Relaxed crystal structures

Ca2FeAlAsO3 (P4/nmm), relaxed in r2SCAN:
{"group": "P4/nmm", "origin": 2, "cell": {"a": 3.7, "c": 15.619}, "sites": [["Ca", "2c", 0.25, 0.25, 0.2051], ["Ca", "2c", 0.25, 0.25, 0.4202], ["Fe", "2a", 0.75, 0.25, 0], ["Al", "2c", 0.25, 0.25, 0.6794], ["As", "2c", 0.25, 0.25, 0.8987], ["O", "2c", 0.25, 0.25, 0.5645], ["O", "4f", 0.75, 0.25, 0.3001]]}

Ca2FeAlO5 (Ima2), relaxed in r2SCAN:
{"group": "Ibm2", "cell": {"a": 5.338, "b": 14.958, "c": 5.231}, "sites": [["Ca", "8c", 0.0181, 0.1052, 0.488], ["Al", "4a", 0, 0, -0.0064], ["Fe", "4b", 0.9377, 0.25, 0.9386], ["O", "8c", 0.2517, 0.9911, 0.2428], ["O", "8c", 0.0486, 0.1348, 0.0055], ["O", "4b", 0.8898, 0.25, 0.5791]]}

Ca2Fe3O8 (P-1), relaxed in r2SCAN:
{"group": "P-1", "cell": {"a": 6.278, "b": 6.211, "c": 4.939, "alpha": 85.96, "beta": 107.35, "gamma": 60.99}, "sites": [["Ca", "2i", 0.4489, 0.2681, 0.6642], ["Fe", "1b", 0, 0, 0.5], ["Fe", "2i", -0.0274, 0.2919, 0.0123], ["O", "2i", 0.2071, 0.1016, 0.4071], ["O", "2i", 0.2011, 0.6704, 0.3628], ["O", "2i", 0.2204, 0.823, 0.8814], ["O", "2i", 0.2112, 0.3505, 0.9612]]}

Ca4Fe4O11 (P1), relaxed in r2SCAN:
{"group": "P1", "cell": {"a": 5.348, "b": 5.322, "c": 7.616, "alpha": 90.27, "beta": 89.46, "gamma": 91.26}, "sites": [["Ca", "1a", 0.993, 0.036, 0.24], ["Ca", "1a", 0.0046, 0.9923, 0.7786], ["Ca", "1a", 0.4863, 0.5414, 0.2528], ["Ca", "1a", 0.509, 0.4993, 0.7754], ["Fe", "1a", 0.0005, 0.5058, 0.0128], ["Fe", "1a", 0.497, 0.0154, 0.0139], ["Fe", "1a", 0.9772, 0.5504, 0.5126], ["Fe", "1a", 0.5135, 1.0167, 0.5163], ["O", "1a", 0.0592, 0.4789, 0.279], ["O", "1a", 0.9726, 0.4588, 0.7543], ["O", "1a", 0.4327, -0.0068, 0.2832], ["O", "1a", 0.5483, 0.054, 0.7572], ["O", "1a", 0.7126, 0.2866, 0.0522], ["O", "1a", 0.2802, 0.7375, 0.988], ["O", "1a", 0.7738, 0.7935, 0.0259], ["O", "1a", 0.2266, 0.2222, 0.9987], ["O", "1a", 0.6406, 0.342, 0.492], ["O", "1a", 0.2914, 0.7534, 0.5674], ["O", "1a", 0.8216, 0.8541, 0.4946]]}

Ca4Fe4O11 (Pm), relaxed in r2SCAN:
{"group": "Pm", "cell": {"a": 5.286, "b": 7.599, "c": 5.38, "beta": 90.31}, "sites": [["Ca", "1a", 0, 0, 0], ["Ca", "1a", 0.4685, 0, 0.5158], ["Ca", "1b", 0.4847, 0.5, 0.5889], ["Ca", "1b", 0.9591, 0.5, 0.0898], ["Fe", "2c", 0.4857, 0.237, 0.0495], ["Fe", "2c", 0.977, 0.2529, 0.5403], ["O", "1a", 0.5676, 0, 0.0737], ["O", "1a", 0.9091, 0, 0.5628], ["O", "1b", 0.047, 0.5, 0.5371], ["O", "2c", 0.1952, 0.2234, 0.2426], ["O", "2c", 0.2734, 0.223, 0.7726], ["O", "2c", 0.6728, 0.3051, 0.3178], ["O", "2c", 0.7415, 0.2995, 0.8403]]}

Ca3Fe2O6 (I4/mmm), relaxed in r2SCAN:
{"group": "I4/mmm", "cell": {"a": 3.798, "c": 18.808}, "sites": [["Ca", "2b", 0, 0, 0.5], ["Ca", "4e", 0, 0, 0.3196], ["Fe", "4e", 0, 0, 0.101], ["O", "4e", 0, 0, 0.2007], ["O", "8g", 0, 0.5, 0.0818]]}

Ca3Fe2O6 (I4/mmm), relaxed in PBE:
{"group": "I4/mmm", "cell": {"a": 3.802, "c": 19.053}, "sites": [["Ca", "2b", 0, 0, 0.5], ["Ca", "4e", 0, 0, 0.3187], ["Fe", "4e", 0, 0, 0.101], ["O", "4e", 0, 0, 0.2008], ["O", "8g", 0, 0.5, 0.0816]]}

Ca4Fe3O9 (Cm), relaxed in r2SCAN:
{"group": "Cm", "cell": {"a": 27.124, "b": 3.782, "c": 7.499, "beta": 98.12}, "sites": [["Ca", "2a", 0, 0, 0], ["Ca", "2a", 0.0014, 0, 0.4921], ["Ca", "2a", 0.1259, 0, 0.563], ["Ca", "2a", 0.1345, 0, 0.047], ["Ca", "2a", 0.27, 0, 0.1351], ["Ca", "2a", 0.2771, 0, 0.6341], ["Ca", "2a", 0.4038, 0, 0.7076], ["Ca", "2a", 0.4086, 0, 0.1967], ["Fe", "2a", 0.5601, 0, 0.7809], ["Fe", "2a", 0.5634, 0, 0.275], ["Fe", "2a", 0.7044, 0, 0.3624], ["Fe", "2a", 0.7051, 0, 0.8419], ["Fe", "2a", 0.8453, 0, 0.9268], ["Fe", "2a", 0.8473, 0, 0.4131], ["O", "2a", 0.0627, 0, 0.7812], ["O", "2a", 0.0647, 0, 0.2778], ["O", "2a", 0.2146, 0, 0.8538], ["O", "2a", 0.2216, 0, 0.3626], ["O", "2a", 0.335, 0, 0.4135], ["O", "2a", 0.3374, 0, 0.9184], ["O", "2a", 0.4866, 0, 0.7695], ["O", "2a", 0.4906, 0, 0.2164], ["O", "2a", 0.5552, 0, 0.5277], ["O", "2a", 0.5781, 0, 0.0339], ["O", "2a", 0.6372, 0, 0.3637], ["O", "2a", 0.6368, 0, 0.7769], ["O", "2a", 0.7091, 0, 0.0967], ["O", "2a", 0.7305, 0, 0.624], ["O", "2a", 0.8233, 0, 0.1524], ["O", "2a", 0.8404, 0, 0.6729], ["O", "2a", 0.9147, 0, 0.9793], ["O", "2a", 0.9167, 0, 0.4305]]}

Ca5Fe3O10 (P4/mmm), relaxed in r2SCAN:
{"group": "P4/mmm", "cell": {"a": 3.788, "c": 15.217}, "sites": [["Ca", "1c", 0.5, 0.5, 0], ["Ca", "2h", 0.5, 0.5, 0.2258], ["Ca", "2g", 0, 0, 0.3937], ["Fe", "2g", 0, 0, 0.1242], ["Fe", "1d", 0.5, 0.5, 0.5], ["O", "4i", 0, 0.5, 0.1009], ["O", "2g", 0, 0, 0.2475], ["O", "2h", 0.5, 0.5, 0.3755], ["O", "2e", 0, 0.5, 0.5]]}

Ca2FeAlO5 (P1), relaxed in r2SCAN:
{"group": "P1", "cell": {"a": 5.516, "b": 5.321, "c": 8.224, "alpha": 71.11, "beta": 70.16, "gamma": 90.02}, "sites": [["Ca", "1a", 0.916, 0.383, 0.214], ["Ca", "1a", 0.08, 0.5968, 0.786], ["Ca", "1a", 0.6317, 0.0963, 0.7844], ["Ca", "1a", 0.3623, 0.8765, 0.2144], ["Al", "1a", -0.0007, -0.0001, -0.0047], ["Fe", "1a", 0.4989, 0.4974, -0.0018], ["Fe", "1a", 0.6744, 0.701, 0.4951], ["Al", "1a", 0.3127, 0.1968, 0.5038], ["O", "1a", 0.2565, 0.2543, 0.9738], ["O", "1a", 0.739, 0.2287, 0.0236], ["O", "1a", 0.7453, 0.7402, 0.024], ["O", "1a", 0.2509, 0.7657, 0.9728], ["O", "1a", 0.9219, 0.8812, 0.2691], ["O", "1a", 0.7046, 0.6612, 0.717], ["O", "1a", 0.0768, 0.1555, 0.7201], ["O", "1a", 0.2772, 0.3801, 0.2962], ["O", "1a", 0.6079, 0.3418, 0.5006], ["O", "1a", 0.365, 0.8652, 0.4989]]}
